Relaxed point defects in Ag2SrV4O12 (P4/nbm)

Each is one defect in a periodic cell, named by the atoms that it adds and removes. Nearby atoms may have rearranged, and its site needn't be the most stable one. Unless it was free, the lattice is the bulk crystal's, which may come from another functional.

One Sr vacancy (Ag8O48Sr3V16, net moment 2 μB), relaxed in r2SCAN:
75
Lattice="0 0 9.9575 10.5362 0 0 0 10.5362 0" pbc="T T T"
Ag 0.033 0.033 0
Ag 5.235 0.033 0
Ag 0.033 5.235 0
Ag 5.235 5.235 0
Sr 7.902 7.902 0
O 3.489 0.462 1.343
O 0.462 1.779 1.343
O 4.806 3.489 1.343
O 1.779 4.806 1.343
O 7.095 5.806 1.297
O 9.998 7.095 1.297
O 5.806 8.709 1.297
O 8.709 9.998 1.297
O 6.702 1.412 1.698
O 9.102 3.856 1.698
O 3.856 6.702 1.698
O 1.412 9.102 1.698
V 7.909 0.35 2.471
V 10.16 2.614 2.476
V 5.644 2.654 2.476
V 7.895 4.918 2.471
V 2.614 5.644 2.476
V 0.35 7.895 2.471
V 4.918 7.909 2.471
V 2.654 10.16 2.476
O 9.074 1.42 3.288
O 6.73 3.848 3.288
O 1.42 6.73 3.288
O 3.848 9.074 3.288
O 1.92 0.557 3.639
O 4.711 1.92 3.639
O 0.557 3.348 3.639
O 3.348 4.711 3.639
O 8.651 5.841 3.623
O 5.841 7.153 3.623
O 9.964 8.651 3.623
O 7.153 9.964 3.623
Ag 0.025 0.025 4.979
Ag 5.243 0.025 4.979
Sr 2.634 2.634 4.979
Ag 0.025 5.243 4.979
Ag 5.243 5.243 4.979
Sr 7.902 7.902 4.979
O 3.348 0.557 6.319
O 0.557 1.92 6.319
O 4.711 3.348 6.319
O 1.92 4.711 6.319
O 7.153 5.841 6.335
O 9.964 7.153 6.335
O 5.841 8.651 6.335
O 8.651 9.964 6.335
O 6.73 1.42 6.67
O 9.074 3.848 6.67
O 3.848 6.73 6.67
O 1.42 9.074 6.67
V 7.895 0.35 7.486
V 5.644 2.614 7.481
V 10.16 2.654 7.481
V 7.909 4.918 7.486
V 2.654 5.644 7.481
V 0.35 7.909 7.486
V 4.918 7.895 7.486
V 2.614 10.16 7.481
O 9.102 1.412 8.26
O 6.702 3.856 8.26
O 1.412 6.702 8.26
O 3.856 9.102 8.26
O 1.779 0.462 8.614
O 4.806 1.779 8.614
O 0.462 3.489 8.614
O 3.489 4.806 8.614
O 8.709 5.806 8.66
O 5.806 7.095 8.66
O 9.998 8.709 8.66
O 7.095 9.998 8.66
